Relaxed structures: P4/mmm MnPd(001) on Fm-3m Au(100)

1 cell of MnPd(001) on 2 of Au(100), with [1-10] along [001]; the film is strained by +2.3% and +2.3% in the plane and −2.5% along its normal. The learned potential PET-MAD placed the film on the substrate, for up to three pairs of terminations. DFT then relaxed up to 6 Å on each side of the interface, with the rest of the substrate held and the rest of the film rigid, and the same atoms of each slab alone.

The interface (12 Au, 8 Mn and 8 Pd atoms), relaxed in r2SCAN+rVV10:
28
Lattice="2.9074 2.9074 0 -2.9074 2.9074 0 0 0 38.4" pbc="T T F"
Au -1.451 4.355 7.012
Au 1.456 4.355 7.012
Au 0.001 2.9 9.049
Au 0.001 5.807 9.049
Au -1.447 1.457 11.117
Au -1.447 4.364 11.117
Au -2.897 2.911 13.152
Au 0.01 2.911 13.152
Au -1.439 1.456 15.188
Au -1.439 4.363 15.188
Au -2.889 2.908 17.292
Au 0.018 2.908 17.292
Mn -1.434 1.454 19.124
Mn -1.434 4.361 19.124
Pd -2.887 2.907 20.892
Pd 0.02 2.907 20.892
Mn -1.433 1.453 22.651
Mn -1.433 4.361 22.651
Pd -2.887 2.907 24.406
Pd 0.02 2.907 24.406
Mn -1.433 1.453 26.16
Mn -1.433 4.361 26.16
Pd -2.887 2.907 27.914
Pd 0.02 2.907 27.914
Mn -1.433 1.453 29.668
Mn -1.433 4.361 29.668
Pd -2.887 2.907 31.422
Pd 0.02 2.907 31.422

The strained slab of P4/mmm MnPd(001) alone (8 Mn and 8 Pd atoms), relaxed in r2SCAN+rVV10:
16
Lattice="2.9074 2.9074 0 -2.9074 2.9074 0 0 0 25.6" pbc="T T F"
Mn -1.433 1.453 6.62
Mn -1.433 4.361 6.62
Pd -2.887 2.907 8.363
Pd 0.02 2.907 8.363
Mn -1.433 1.453 10.165
Mn -1.433 4.361 10.165
Pd -2.887 2.907 11.923
Pd 0.02 2.907 11.923
Mn -1.433 1.453 13.677
Mn -1.433 4.361 13.677
Pd -2.887 2.907 15.431
Pd 0.02 2.907 15.431
Mn -1.433 1.453 17.185
Mn -1.433 4.361 17.185
Pd -2.887 2.907 18.939
Pd 0.02 2.907 18.939
